Relaxed point defects in CsScSe2 (C2/c)

Each is one defect in a periodic cell, named by the atoms that it adds and removes. Nearby atoms may have rearranged, and its site needn't be the most stable one. Unless it was free, the lattice is the bulk crystal's, which may come from another functional.

As in place of one Se atom (AsCs16Sc16Se31, charge -1), relaxed in r2SCAN:
64
Lattice="0 -11.7862 0 -11.7862 0 0.0012 2.9475 0 -16.7849" pbc="T T T"
Se 2.175 -9.589 -15.619
Se -3.675 -3.637 -15.617
Se -0.76 -0.717 -15.561
As -6.621 -6.642 -15.53
Cs -0.726 -6.634 -14.956
Cs -6.613 -0.747 -14.954
Cs -3.812 -9.458 -14.913
Cs 2.33 -3.816 -14.909
Sc 0.747 -11.034 -14.075
Sc -8.097 -8.107 -14.084
Sc -5.155 -5.162 -14.087
Sc -2.227 -2.219 -14.07
Se -0.764 -9.581 -12.592
Se -3.648 -6.632 -12.555
Se -6.631 -3.664 -12.553
Se -0.716 -3.675 -12.591
Se 2.198 -0.769 -12.6
Se -3.68 -0.715 -12.58
Se -6.633 -9.618 -12.547
Se 2.186 -6.638 -12.546
Sc -8.143 -11.057 -11.103
Sc 0.739 -8.138 -11.099
Sc -2.218 -5.122 -11.101
Sc -5.131 -2.222 -11.1
Cs -3.683 -9.575 -10.302
Cs -6.634 -6.632 -10.267
Cs -9.57 -3.693 -10.3
Cs -0.738 -0.732 -10.222
Se -0.727 -6.621 -9.611
Se -6.649 -0.76 -9.608
Se -9.612 -9.614 -9.546
Se -3.661 -3.657 -9.544
Se -2.203 -11.047 -7.16
Se -5.141 -8.095 -7.23
Se -8.102 -5.16 -7.164
Se 0.745 -2.217 -7.215
Cs -8.095 -11.061 -6.582
Cs -2.191 -5.157 -6.578
Cs 0.748 -8.092 -6.503
Cs -5.152 -2.205 -6.515
Sc -3.688 -9.548 -5.686
Sc -6.605 -6.648 -5.685
Sc -9.584 -3.672 -5.673
Sc -0.711 -0.755 -5.68
Se -5.145 -11.058 -4.217
Se -11.044 -11.034 -4.207
Se -8.105 -8.109 -4.212
Se -2.185 -8.099 -4.205
Se -11.046 -5.164 -4.194
Se -5.151 -5.142 -4.213
Se -8.083 -2.213 -4.201
Se -2.221 -2.205 -4.207
Sc -6.603 -9.562 -2.733
Sc -3.699 -6.647 -2.734
Sc -0.721 -3.661 -2.723
Sc -9.594 -0.757 -2.731
Cs -5.161 -2.206 -1.865
Cs -2.212 -11.046 -1.812
Cs -11.026 -8.095 -1.81
Cs -8.109 -5.179 -1.765
Se -8.079 -11.071 -1.263
Se -2.231 -5.138 -1.255
Se -5.133 -8.122 -1.199
Se -11.069 -2.187 -1.191

As in place of one Se atom (AsCs16Sc16Se31, charge +1), relaxed in r2SCAN:
64
Lattice="0 -11.7862 0 -11.7862 0 0.0012 2.9475 0 -16.7849" pbc="T T T"
Se 1.68 -9.052 -15.853
Se -6.582 -6.694 -15.475
Se -3.559 -3.771 -15.484
Se -0.617 -0.768 -15.472
Cs -6.164 -1.159 -15.216
Cs -3.787 -9.564 -14.92
Cs -0.85 -6.516 -14.944
Cs 2.21 -3.648 -14.936
Sc -8.4 -8.038 -14.252
Sc 0.742 -10.778 -14.231
Sc -5.132 -5.174 -13.986
Sc -2.148 -2.215 -13.981
As -7.271 -10.191 -13.126
Se -8.974 -0.237 -13.134
Se -6.653 -3.681 -12.554
Se -0.706 -9.622 -12.505
Se -3.715 -6.702 -12.498
Se -9.565 -6.571 -12.527
Se -0.654 -3.651 -12.485
Se -3.644 -0.704 -12.547
Sc 0.795 -8.116 -11.076
Sc -2.218 -5.148 -11.083
Sc -5.132 -2.216 -11.105
Sc -8.144 -11.046 -10.842
Cs -3.539 -9.521 -10.162
Cs -6.58 -6.512 -10.124
Cs -9.624 -3.822 -10.145
Cs -0.864 -0.806 -10.1
Se -0.727 -6.641 -9.611
Se -3.681 -3.68 -9.569
Se -6.595 -0.771 -9.533
Se -9.598 -9.541 -9.433
Se -5.152 -8.112 -7.207
Se 0.77 -2.206 -7.199
Se -2.207 -11.048 -7.116
Se -8.09 -5.155 -7.116
Cs -8.092 -11.073 -6.46
Cs -2.22 -5.183 -6.537
Cs 0.71 -8.096 -6.431
Cs -5.155 -2.237 -6.445
Sc -0.709 -0.767 -5.658
Sc -3.709 -9.559 -5.642
Sc -6.602 -6.662 -5.647
Sc -9.584 -3.669 -5.632
Se -5.151 -11.075 -4.175
Se 0.733 -11.043 -4.186
Se -8.117 -8.112 -4.191
Se -2.213 -8.107 -4.163
Se -11.049 -5.18 -4.183
Se -5.154 -5.161 -4.171
Se -8.071 -2.239 -4.15
Se -2.226 -2.229 -4.214
Sc -6.602 -9.553 -2.715
Sc -3.71 -6.656 -2.677
Sc -0.736 -3.68 -2.726
Sc -9.599 -0.768 -2.724
Cs -2.229 -11.091 -1.875
Cs -11.033 -8.087 -1.94
Cs -5.107 -2.243 -1.861
Cs -8.078 -5.202 -1.79
Se -8.095 -11.057 -1.263
Se -2.239 -5.121 -1.218
Se -11.069 -2.219 -1.192
Se -5.206 -8.082 -1.145

As in place of one Se atom (AsCs16Sc16Se31, charge +3), relaxed in r2SCAN:
64
Lattice="0 -11.7862 0 -11.7862 0 0.0012 2.9475 0 -16.7849" pbc="T T T"
Se -3.489 -3.51 -15.924
Se -0.481 -0.499 -15.565
Se 2.437 -9.36 -15.152
Cs -0.615 -6.809 -15.229
Cs -6.797 -0.624 -15.235
Cs -3.499 -9.838 -15.124
Cs 1.969 -3.51 -15.128
Sc -2.044 -2.06 -14.384
Sc 0.887 -10.913 -13.853
As -6.075 -6.089 -13.619
Sc -4.146 -4.163 -13.609
Sc -8.245 -8.255 -13.101
Se -1.323 -3.972 -12.811
Se -3.958 -1.336 -12.817
Se -6.243 -9.848 -12.714
Se 1.949 -6.254 -12.712
Se -0.922 -9.572 -12.57
Se -3.987 -6.746 -12.586
Se -6.735 -3.991 -12.606
Se -9.56 -0.936 -12.568
Sc -7.867 -11.256 -11.348
Sc 0.543 -7.88 -11.345
Sc -2.398 -5.359 -10.962
Sc -5.355 -2.406 -10.973
Se -9.194 -9.209 -10.614
Cs -0.923 -0.907 -10.223
Cs -3.724 -9.723 -10.121
Cs -9.704 -3.734 -10.12
Cs -6.674 -6.64 -9.925
Se -3.899 -3.898 -9.561
Se -0.824 -6.695 -9.541
Se -6.675 -0.83 -9.543
Se 0.711 -2.198 -7.278
Se -2.19 -11.06 -7.219
Se -5.168 -8.129 -7.205
Se -8.137 -5.165 -7.153
Cs -8.124 -11.017 -6.575
Cs 0.734 -8.108 -6.48
Cs -2.23 -5.169 -6.481
Cs -5.169 -2.228 -6.428
Sc -3.673 -9.58 -5.702
Sc -6.627 -6.651 -5.672
Sc -9.633 -3.653 -5.707
Sc -0.717 -0.748 -5.712
Se -5.162 -11.056 -4.256
Se -8.102 -2.204 -4.264
Se 0.733 -11.028 -4.24
Se -8.154 -8.092 -4.22
Se -2.187 -8.117 -4.222
Se 0.739 -5.192 -4.238
Se -5.173 -5.149 -4.209
Se -2.21 -2.199 -4.241
Sc -6.629 -9.561 -2.791
Sc -3.707 -6.664 -2.766
Sc -0.721 -3.682 -2.79
Sc -9.597 -0.761 -2.786
Cs -5.1 -2.137 -2.111
Cs -2.16 -11.012 -1.887
Cs -11.075 -8.124 -1.931
Cs -8.119 -5.138 -1.913
Se -8.128 -11.032 -1.304
Se -2.181 -5.191 -1.299
Se -11.041 -2.247 -1.25
Se -5.194 -8.11 -1.238

As in place of one Se atom (AsCs16Sc16Se31, charge +2, atomic moments summing to 0.5 μB), relaxed in r2SCAN:
64
Lattice="0 -11.7862 0 -11.7862 0 0.0012 2.9475 0 -16.7849" pbc="T T T"
Se -3.786 -3.62 -15.564
Se -0.742 -0.86 -15.604
Se -6.718 -6.655 -15.427
Se 2.61 -10.07 -15.282
Cs -4.009 -9.391 -15.078
Cs -1.014 -6.245 -15.125
Cs -6.446 -0.861 -15.086
Cs 2.225 -3.775 -15.002
Sc 0.243 -10.676 -14.408
Sc -5.253 -5.045 -14.01
Sc -2.28 -2.205 -14.037
Sc -8.026 -8.177 -13.834
Se -1.166 -9.215 -12.96
As 2.203 -10.958 -12.652
Se 2.174 -6.629 -12.619
Se -3.702 -6.454 -12.584
Se -0.661 -3.573 -12.578
Se -3.695 -0.645 -12.586
Se -6.746 -3.533 -12.542
Se -6.252 -9.183 -12.272
Sc 0.606 -8.205 -11.422
Sc -2.136 -5.102 -11.122
Sc -5.068 -2.216 -11.107
Sc -7.578 -10.805 -10.935
Se -9.98 -10.21 -10.134
Cs -3.414 -9.45 -10.116
Cs -9.641 -3.88 -10.145
Cs -0.955 -0.904 -10.082
Cs -6.371 -6.282 -10.037
Se -0.662 -6.749 -9.744
Se -3.59 -3.661 -9.576
Se -6.476 -0.765 -9.521
Se -5.197 -8.201 -7.21
Se 0.777 -2.26 -7.218
Se -2.145 -11.067 -7.128
Se -8.133 -5.268 -7.11
Cs -2.177 -5.244 -6.552
Cs -8.1 -11.135 -6.498
Cs 0.76 -8.162 -6.493
Cs -5.116 -2.305 -6.426
Sc -3.685 -9.614 -5.668
Sc -0.686 -0.817 -5.664
Sc -6.617 -6.737 -5.627
Sc -9.585 -3.729 -5.65
Se -11.021 -11.094 -4.192
Se -5.125 -11.138 -4.203
Se -2.16 -8.17 -4.205
Se -11.033 -5.251 -4.192
Se -5.148 -5.25 -4.155
Se -8.072 -2.275 -4.192
Se -2.194 -2.28 -4.203
Se -8.095 -8.184 -4.13
Sc -6.548 -9.64 -2.699
Sc -3.663 -6.747 -2.707
Sc -0.692 -3.735 -2.73
Sc -9.58 -0.825 -2.722
Cs -2.149 -11.16 -1.899
Cs -11.034 -8.16 -1.859
Cs -5.162 -2.28 -1.928
Cs -8.138 -5.202 -1.809
Se -8.076 -11.121 -1.255
Se -2.154 -5.249 -1.251
Se -11.044 -2.269 -1.172
Se -5.008 -8.287 -1.122

As in place of one Se atom (AsCs32Sc32Se63, atomic moments summing to 0.4 μB), relaxed in r2SCAN:
128
Lattice="11.7862 -11.7862 -0.0012 11.7862 11.7862 -0.0012 -2.9475 0 16.7849" pbc="T T T"
Se 11.027 -9.596 1.166
As 13.999 -6.635 1.241
Se 5.161 -3.687 1.169
Se 16.965 -3.656 1.162
Se 19.883 -0.739 1.228
Se 11.057 2.209 1.168
Se 13.995 5.151 1.237
Se 8.103 -0.741 1.252
Cs 8.099 -6.644 1.817
Cs 2.189 -0.737 1.818
Cs 14.019 -0.725 1.815
Cs 8.111 5.186 1.816
Cs 10.988 -3.63 1.885
Cs 5.202 2.156 1.885
Cs 16.931 2.203 1.876
Cs 11.033 8.1 1.878
Sc 6.604 -2.239 2.726
Sc 18.402 -2.223 2.719
Sc 21.372 0.747 2.714
Sc 9.605 0.762 2.72
Sc 12.504 3.661 2.718
Sc 15.489 6.647 2.712
Sc 12.455 -8.163 2.76
Sc 15.532 -5.089 2.756
Se 11.02 -6.601 4.197
Se 8.103 -3.684 4.213
Se 13.967 -3.655 4.189
Se 5.154 -0.738 4.207
Se 11.051 -0.738 4.205
Se 16.94 -0.726 4.203
Se 2.23 2.192 4.202
Se 8.102 2.213 4.198
Se 14.005 2.213 4.205
Se 19.874 2.21 4.195
Se 5.179 5.136 4.194
Se 16.937 5.146 4.197
Se 11.05 5.165 4.197
Se 8.112 8.104 4.208
Se 13.983 8.1 4.19
Se 11.045 11.039 4.202
Sc 9.582 -8.118 5.678
Sc 6.6 -5.143 5.687
Sc 3.696 -2.24 5.681
Sc 15.479 -2.22 5.679
Sc 0.718 0.748 5.682
Sc 12.504 0.761 5.687
Sc 9.601 3.665 5.681
Sc 6.615 6.644 5.684
Cs 13.988 -6.623 6.533
Cs 11.052 -3.686 6.53
Cs 5.166 2.203 6.526
Cs 16.943 2.207 6.522
Cs 11.055 8.094 6.519
Cs 8.098 -0.727 6.582
Cs 19.875 -0.729 6.586
Cs 13.988 5.165 6.579
Se 11.044 -9.573 7.214
Se 8.088 -6.64 7.167
Se 5.142 -3.693 7.231
Se 16.927 -3.69 7.214
Se 2.199 -0.756 7.163
Se 13.996 -0.73 7.168
Se 11.047 2.213 7.23
Se 8.114 5.157 7.164
Se 12.524 -5.151 9.634
Se 9.583 -2.209 9.571
Se 6.63 0.741 9.643
Se 18.412 0.739 9.641
Se 3.689 3.685 9.563
Se 15.472 3.682 9.57
Se 12.521 6.631 9.641
Se 9.58 9.573 9.571
Cs 6.631 -5.169 10.222
Cs 0.736 0.726 10.215
Cs 12.526 0.729 10.22
Cs 6.633 6.622 10.212
Cs 9.565 -8.103 10.279
Cs 3.673 -2.212 10.28
Cs 15.46 -2.208 10.275
Cs 9.569 3.685 10.278
Sc 14.018 -6.65 11.102
Sc 11.032 -3.663 11.113
Sc 8.125 -0.758 11.11
Sc 19.907 -0.76 11.107
Sc 5.134 2.234 11.113
Sc 16.919 2.23 11.113
Sc 14.016 5.135 11.109
Sc 11.03 8.122 11.114
Se 9.576 -11.047 12.584
Se 6.634 -8.104 12.592
Se 12.512 -8.104 12.575
Se 9.576 -5.167 12.586
Se 3.682 -5.149 12.588
Se 15.477 -5.149 12.578
Se 0.747 -2.215 12.595
Se 6.621 -2.216 12.582
Se 12.533 -2.204 12.588
Se 18.4 -2.214 12.577
Se 3.681 0.728 12.588
Se 9.577 0.746 12.587
Se 15.465 0.723 12.584
Se 6.642 3.681 12.593
Se 12.508 3.68 12.578
Se 9.575 6.615 12.585
Sc 5.134 -6.65 14.068
Sc 8.124 -3.666 14.064
Sc -0.758 -0.759 14.067
Sc 11.026 -0.758 14.067
Sc 2.224 2.234 14.063
Sc 14.012 2.23 14.056
Sc 5.134 5.135 14.066
Sc 8.119 8.122 14.056
Cs 9.56 -8.123 14.874
Cs 12.539 -5.144 14.936
Cs 3.688 -2.213 14.889
Cs 15.476 -2.204 14.895
Cs 9.587 3.685 14.894
Cs 6.628 0.726 14.952
Cs 18.402 0.72 14.952
Cs 12.515 6.613 14.955
Se 6.629 -5.154 15.54
Se 0.735 0.739 15.539
Se 12.52 0.742 15.532
Se 6.63 6.632 15.532
Se 9.57 -2.213 15.61
Se 3.674 3.685 15.609
Se 15.458 3.683 15.6
Se 9.568 9.572 15.6
